Relaxed surfaces of AgSr2B2O6 (C2/m)

Miller indices refer to the conventional cell with roughly a = 10.3 Å, b = 5.1 Å, c = 6.2 Å, beta = 116.3°. A slab's termination, or an adsorbate's site, needn't be the most stable one. Unless it was free, the lattice is the bulk crystal's, which may come from another functional.

A (110) slab (6 Ag, 12 B, 36 O and 12 Sr atoms), relaxed in r2SCAN:
66
Lattice="6.4838 0 0 -0.9347 9.6769 0 0 0 28.6578" pbc="T T F"
Ag 2.369 4.138 7.713
O 0.738 5.305 8.379
O 4.457 0.173 8.596
Sr 5.816 2.31 8.673
Sr 2.07 7.531 8.679
O 3.582 3.117 9.146
O 1.587 1.715 9.207
O 4.267 6.642 9.258
O -0.222 8.111 9.292
B 2.579 2.402 9.794
B 0.727 5.12 9.755
B 5.229 7.405 9.787
B 4.522 0.182 9.931
O -0.161 4.184 10.298
O 1.548 5.825 10.599
O 2.678 8.983 10.594
O 5.326 0.971 10.714
Sr 3.864 4.837 11.003
Sr 1.101 0.067 11.161
O 2.625 2.507 11.201
O 5.239 7.519 11.261
Ag 0.724 3.17 11.998
Ag 3.497 8.003 12.136
O 5.374 3.867 12.931
Sr 0.327 6.24 12.934
Sr 4.071 1.481 13.019
O 1.734 8.658 12.992
O 2.594 5.326 13.525
O 6.291 0.399 13.641
O 1.543 2.074 13.687
O 4.312 7.016 13.709
B 3.397 6.108 14.25
B 0.652 1.213 14.311
B 5.421 3.892 14.336
B 1.741 8.675 14.397
O 0.827 7.766 14.937
O 4.531 3.031 14.96
O -0.217 4.706 15.006
O 2.545 9.456 15.122
Sr 2.002 3.624 15.629
O 0.698 1.237 15.717
O 3.405 6.124 15.654
Sr 4.812 8.542 15.712
Ag 1.642 6.78 16.511
Ag 5.349 1.935 16.649
O 3.447 2.597 17.446
O -0.101 7.263 17.386
Sr 4.972 5.039 17.486
Sr 2.209 0.268 17.645
O 0.747 4.134 17.932
O 3.59 8.957 18.048
O 2.46 5.799 18.052
O 6.234 0.921 18.35
B 1.551 4.924 18.715
B 3.494 2.704 18.853
B -0.091 7.377 18.86
B 4.412 9.661 18.892
O 4.486 3.392 19.438
O 5.36 6.671 19.355
O 0.872 8.141 19.389
O 2.49 1.99 19.502
Sr 0.256 2.796 19.974
Sr 3.068 7.25 19.968
O 1.615 4.934 20.05
O 4.402 9.475 20.268
Ag 3.704 0.965 20.93

A (20-1) slab (6 Ag, 12 B, 36 O and 12 Sr atoms), relaxed in r2SCAN:
66
Lattice="6.4838 0 0 -2.5004 9.3513 0 0 0 29.1079" pbc="T T F"
O 0.744 2.445 8.057
O 2.735 7.12 8.057
B 1.777 2.004 8.755
Sr 5.189 3.314 8.789
B 3.769 6.68 8.755
Sr 0.697 7.99 8.789
O 1.943 0.697 9.233
O 2.836 2.79 9.232
O 3.935 5.372 9.233
O -1.657 7.466 9.233
Ag 2.02 4.663 9.864
Ag -2.472 9.338 9.864
O 5.68 1.819 10.754
O 0.122 3.995 10.755
O 1.188 6.494 10.754
O 2.114 8.671 10.755
B 0.145 2.7 11.282
B 2.137 7.376 11.282
Sr 3.171 1.412 11.425
Sr -1.321 6.087 11.425
O 1.01 2.332 12.25
O 3.002 7.007 12.25
O 3.762 3.921 12.277
O -0.73 8.597 12.277
Sr 6.083 0.171 13.135
Sr 1.591 4.847 13.135
B 4.625 3.554 13.247
B 0.133 8.23 13.247
O 4.652 2.271 13.79
O -0.915 4.423 13.789
O 0.16 6.947 13.789
O 1.077 9.099 13.789
Ag 2.775 1.58 14.554
Ag 4.766 6.256 14.554
O 0.897 0.889 15.318
O 1.972 3.413 15.319
O 2.888 5.565 15.318
O 3.963 8.088 15.319
B 2.916 4.282 15.861
B -1.576 8.958 15.861
Sr -0.534 2.989 15.973
Sr 1.458 7.665 15.973
O 3.779 3.915 16.831
O -0.713 8.59 16.831
O 4.539 0.828 16.858
O 0.047 5.504 16.858
Sr 2.378 1.749 17.683
Sr 4.37 6.424 17.683
B 5.404 0.46 17.826
B 0.912 5.136 17.826
O -0.131 1.342 18.354
O 0.935 3.841 18.353
O 1.861 6.017 18.354
O 2.927 8.516 18.353
Ag 5.521 3.173 19.244
Ag 1.029 7.849 19.244
O 2.713 0.37 19.875
O 3.606 2.463 19.874
O 4.705 5.046 19.875
O -0.886 7.139 19.874
Sr 2.352 4.522 20.319
Sr -2.141 9.197 20.319
B 3.772 1.156 20.353
B -0.72 5.832 20.353
O 4.806 0.716 21.051
O 0.313 5.391 21.051

A (31-1) slab (4 Ag, 8 B, 24 O and 8 Sr atoms), relaxed in r2SCAN with the first 13 atoms held:
44
Lattice="6.4838 0 0 -1.7176 7.7491 0 0 0 27.3735" pbc="T T F"
O 0.901 3.874 11.966
O 2.656 0.3 12.648
O -0.015 2.138 13.235
B 0.935 3.157 13.161
O 4.527 4.725 13.219
Sr 2.372 6 13.408
Ag 0.783 0.2 13.687
Sr 3.96 2.149 13.966
O -0.137 6.011 14.138
O 1.805 3.424 14.155
B -1.087 4.992 14.212
O 5.394 0.1 14.725
O 5.431 4.275 15.408
O 3.793 4.909 7.835
Sr 1.865 6.121 8.067
O -0.425 5.516 8.488
B 4.831 4.85 8.672
Ag -1.15 7.6 8.719
O 4.873 0.04 9.326
O 4.772 4.183 9.917
O 1.579 0.828 10.549
O 2.054 6.015 10.49
B 3.039 7.025 10.487
Sr 5.844 2.01 10.782
Ag 2.809 4 10.825
Sr -0.487 5.885 11.33
O 3.458 2.094 11.446
B 2.534 1.066 11.477
O 3.819 7.235 11.57
O 2.587 0.946 15.784
O 2.967 5.98 15.873
B 3.867 7.065 15.88
Sr 0.416 2.182 16.155
Ag 3.621 4.164 16.469
Sr 0.526 6.27 16.722
B 3.405 1.144 16.849
O 4.306 2.266 16.839
O 4.805 7.323 16.782
O 1.817 3.956 17.346
O 3.491 0.325 17.918
B 1.693 3.275 18.628
O 0.408 2.799 18.699
Sr 4.691 1.94 19.261
O 2.731 3.153 19.444

A (11-1) slab (8 Ag, 16 B, 48 O and 16 Sr atoms), relaxed in r2SCAN with the first 38 atoms held:
88
Lattice="7.9371 0 0 -1.3773 9.0224 0 0 0 30.8881" pbc="T T F"
O 1.498 2.621 12.239
O 4.778 7.132 12.239
B 1.425 1.296 12.47
B 4.705 5.807 12.47
O 2.133 0.662 13.491
O 6.201 1.822 13.525
Sr 3.89 3.043 13.51
Sr -0.214 3.952 13.506
O 5.413 5.173 13.491
O 1.543 6.333 13.525
Sr -0.767 7.554 13.51
Sr 3.066 8.463 13.506
B 6.908 1.188 14.546
B 2.251 5.699 14.546
O 2.178 4.374 14.777
O 5.458 8.885 14.777
O -0.24 2.051 15.306
O 3.04 6.562 15.306
Ag 1.825 1.49 15.444
Ag 5.105 6.001 15.444
O 3.89 0.93 15.582
O -0.767 5.441 15.582
O 4.752 3.118 16.111
O 0.095 7.629 16.111
B 4.679 1.792 16.342
B 0.022 6.304 16.342
O 5.387 1.158 17.363
O 1.518 2.319 17.397
Sr 7.144 3.54 17.382
Sr 3.04 4.449 17.378
O 0.73 5.67 17.363
O 4.798 6.83 17.397
Sr 2.487 8.051 17.382
Sr 6.32 8.96 17.378
B 2.225 1.685 18.418
B 5.505 6.196 18.418
O 2.153 0.36 18.649
O 5.432 4.871 18.649
Ag 6.721 4.549 7.645
O 4.489 8.983 7.733
O 0.919 4.404 7.88
B 6.309 0.946 8.523
O 6.302 2.292 8.465
O 1.614 6.692 8.46
B 1.613 5.353 8.559
Sr 3.914 7.233 9.508
O 2.44 4.769 9.582
O 6.066 5.787 9.556
Sr 0.051 8.065 9.64
O 6.922 0.291 9.655
O 2.81 1.344 9.749
Sr 0.757 2.742 9.708
Sr 4.583 3.471 9.809
B 6.883 5.3 10.578
B 3.627 0.744 10.658
O 2.244 8.432 10.938
O 6.88 3.987 10.953
O -0.205 6.198 11.246
O 4.526 1.578 11.384
Ag 1.879 5.585 11.502
Ag 6.552 1.032 11.563
O 0.59 0.428 11.769
O 3.881 4.921 11.793
O 3.05 2.571 19.095
O 6.341 7.064 19.119
Ag 0.378 6.46 19.325
Ag 5.051 1.907 19.386
O 2.405 5.914 19.504
O 7.135 1.294 19.642
O 0.05 3.505 19.935
O 3.309 8.082 19.95
B 3.303 6.748 20.23
B 0.048 2.192 20.311
Sr 2.348 4.021 21.079
O 4.12 6.148 21.139
Sr 6.173 4.749 21.18
O 0.008 7.201 21.233
Sr 5.502 8.449 21.248
O 0.865 1.705 21.332
O 4.49 2.723 21.306
Sr 3.017 0.259 21.38
B 5.318 2.139 22.329
O 5.317 0.799 22.428
O 0.629 5.2 22.423
B 0.621 6.546 22.366
O 6.011 3.088 23.008
Ag 0.21 2.943 23.243
O 1.064 7.531 23.155
